Relaxed surfaces of PtAu3Ga8 (Pm-3m)

Miller indices refer to the conventional cell with roughly a = 6.0 Å. A slab's termination, or an adsorbate's site, needn't be the most stable one. Unless it was free, the lattice is the bulk crystal's, which may come from another functional.

A (110) slab (6 Au, 16 Ga and 2 Pt atoms), relaxed in r2SCAN with the first 12 atoms held:
24
Lattice="6.0627 0 0 0 8.574 0 0 0 20.6951" pbc="T T F"
Ga 1.411 0 5.748
Ga 4.652 0 5.748
Au 3.031 2.119 5.901
Ga 1.444 4.287 5.871
Ga 4.619 4.287 5.871
Au 3.031 6.455 5.901
Au 0 0 8.048
Ga 1.484 2.188 8.048
Ga 4.579 2.188 8.048
Pt 0 4.287 8.048
Ga 1.484 6.386 8.048
Ga 4.579 6.386 8.048
Au 3.031 2.135 10.193
Ga 1.48 4.287 10.197
Ga 4.582 4.287 10.197
Au 3.031 6.439 10.193
Ga 1.476 0 10.293
Ga 4.587 0 10.293
Pt 0 0 12.321
Au 0 4.287 12.37
Ga 1.568 2.053 12.501
Ga 4.495 2.053 12.501
Ga 1.568 6.521 12.501
Ga 4.495 6.521 12.501

A (110) slab (6 Au, 16 Ga and 2 Pt atoms), relaxed in r2SCAN with the first 12 atoms held:
24
Lattice="6.0627 0 0 0 8.574 0 0 0 20.6951" pbc="T T F"
Ga 1.558 2.053 5.722
Ga 4.505 2.053 5.722
Ga 1.558 6.521 5.722
Ga 4.505 6.521 5.722
Pt 0 0 5.924
Au 0 4.287 5.866
Ga 1.484 0 7.959
Ga 4.579 0 7.959
Au 3.031 2.143 8.003
Ga 1.484 4.287 8.048
Ga 4.579 4.287 8.048
Au 3.031 6.43 8.003
Au 0 0 10.142
Ga 1.49 2.178 10.208
Ga 4.573 2.178 10.208
Pt 0 4.287 10.151
Ga 1.49 6.396 10.208
Ga 4.573 6.396 10.208
Au 3.031 2.117 12.342
Au 3.031 6.457 12.342
Ga 1.431 4.287 12.352
Ga 4.632 4.287 12.352
Ga 1.395 0 12.484
Ga 4.667 0 12.484

A (110) slab with H added as an adsorbate (6 Au, 16 Ga, 1 H and 2 Pt atoms), relaxed in r2SCAN with the first 12 atoms held:
25
Lattice="6.0627 0 0 0 8.574 0 0 0 20.6951" pbc="T T F"
Ga 1.411 0 5.748
Ga 4.652 0 5.748
Au 3.031 2.119 5.901
Ga 1.444 4.287 5.871
Ga 4.619 4.287 5.871
Au 3.031 6.455 5.901
Au 0 0 8.048
Ga 1.484 2.188 8.048
Ga 4.579 2.188 8.048
Pt 0 4.287 8.048
Ga 1.484 6.386 8.048
Ga 4.579 6.386 8.048
Au 3.032 2.108 10.177
Ga 1.496 4.287 10.173
Ga 4.574 4.287 10.179
Au 3.032 6.466 10.177
Ga 1.451 0 10.321
Ga 4.614 0 10.32
Au 0.011 4.287 12.336
Pt 6.06 0 12.451
Ga 1.551 2.08 12.484
Ga 4.522 2.09 12.483
Ga 1.551 6.494 12.484
Ga 4.522 6.484 12.483
H 0.005 0 14.049

A (110) slab with H added as an adsorbate (6 Au, 16 Ga, 1 H and 2 Pt atoms), relaxed in r2SCAN with the first 12 atoms held:
25
Lattice="6.0627 0 0 0 8.574 0 0 0 20.6951" pbc="T T F"
Ga 1.558 2.053 5.722
Ga 4.505 2.053 5.722
Ga 1.558 6.521 5.722
Ga 4.505 6.521 5.722
Pt 0 0 5.924
Au 0 4.287 5.866
Ga 1.484 0 7.959
Ga 4.579 0 7.959
Au 3.031 2.143 8.003
Ga 1.484 4.287 8.048
Ga 4.579 4.287 8.048
Au 3.031 6.43 8.003
Au 0 0 10.114
Pt 0 4.287 10.112
Ga 1.476 2.181 10.201
Ga 4.586 2.181 10.201
Ga 1.476 6.393 10.201
Ga 4.586 6.393 10.201
Au 3.031 2.108 12.311
Ga 1.448 4.287 12.3
Ga 4.615 4.287 12.299
Au 3.031 6.466 12.311
Ga 1.39 0 12.48
Ga 4.673 0 12.48
H 6.062 4.287 13.364

A (110) slab with CO added as an adsorbate (6 Au, 1 C, 16 Ga, 1 O and 2 Pt atoms), relaxed in r2SCAN with the first 12 atoms held:
26
Lattice="6.0627 0 0 0 8.574 0 0 0 20.6951" pbc="T T F"
Ga 1.411 0 5.748
Ga 4.652 0 5.748
Au 3.031 2.119 5.901
Ga 1.444 4.287 5.871
Ga 4.619 4.287 5.871
Au 3.031 6.455 5.901
Au 0 0 8.048
Ga 1.484 2.188 8.048
Ga 4.579 2.188 8.048
Pt 0 4.287 8.048
Ga 1.484 6.386 8.048
Ga 4.579 6.386 8.048
Au 3.031 2.107 10.153
Ga 1.492 4.288 10.165
Ga 4.572 4.288 10.165
Au 3.031 6.468 10.153
Ga 1.41 0.001 10.399
Ga 4.65 0.001 10.396
Au 0.002 4.288 12.332
Ga 1.605 2.14 12.474
Ga 4.457 2.145 12.475
Ga 1.605 6.436 12.474
Ga 4.457 6.431 12.474
Pt 6.055 0.001 12.61
C 6.032 8.573 14.509
O 6.024 8.571 15.652

A (110) slab with CO added as an adsorbate (6 Au, 1 C, 16 Ga, 1 O and 2 Pt atoms), relaxed in r2SCAN with the first 12 atoms held:
26
Lattice="6.0627 0 0 0 8.574 0 0 0 20.6951" pbc="T T F"
Ga 1.558 2.053 5.722
Ga 4.505 2.053 5.722
Ga 1.558 6.521 5.722
Ga 4.505 6.521 5.722
Pt 0 0 5.924
Au 0 4.287 5.866
Ga 1.484 0 7.959
Ga 4.579 0 7.959
Au 3.031 2.143 8.003
Ga 1.484 4.287 8.048
Ga 4.579 4.287 8.048
Au 3.031 6.43 8.003
Au 0 0.002 10.117
Pt 0 4.289 10.145
Ga 1.474 2.177 10.172
Ga 4.588 2.177 10.172
Ga 1.474 6.4 10.171
Ga 4.589 6.4 10.171
Ga 1.54 4.29 12.214
Ga 4.523 4.29 12.214
Au 3.031 2.053 12.277
Au 3.031 6.528 12.276
Ga 1.368 0.004 12.488
Ga 4.695 0.004 12.488
C 0 4.294 13.787
O 0 4.3 14.944
